Relaxed crystal structures

LaHfF7 (P21), relaxed in r2SCAN:
{"group": "P2_1", "cell": {"a": 6.345, "b": 5.888, "c": 8.526, "beta": 102.43}, "sites": [["La", "2a", 0.1589, 0, 0.188], ["Hf", "2a", 0.3097, 0.0102, 0.7233], ["F", "2a", 0.0712, 0.7844, 0.7126], ["F", "2a", 0.063, 0.6759, 0.0292], ["F", "2a", 0.103, 0.2714, 0.7071], ["F", "2a", 0.2637, 0.0009, 0.4841], ["F", "2a", 0.3538, 0.0196, 0.9628], ["F", "2a", 0.4587, 0.7434, 0.2701], ["F", "2a", 0.4585, 0.2725, 0.257]]}

TlCdHfF7 (Cmcm), relaxed in PBE0:
{"group": "Cmcm", "cell": {"a": 6.848, "b": 11.218, "c": 8.537}, "sites": [["Tl", "4a", 0, 0, 0], ["Cd", "4c", 0, 0.3093, 0.25], ["Hf", "4c", 0, 0.6919, 0.25], ["F", "4c", 0, 0.5108, 0.25], ["F", "8f", 0, 0.2999, 0.5148], ["F", "8g", 0.1762, 0.8455, 0.25], ["F", "8g", 0.2064, 0.1424, 0.25]]}
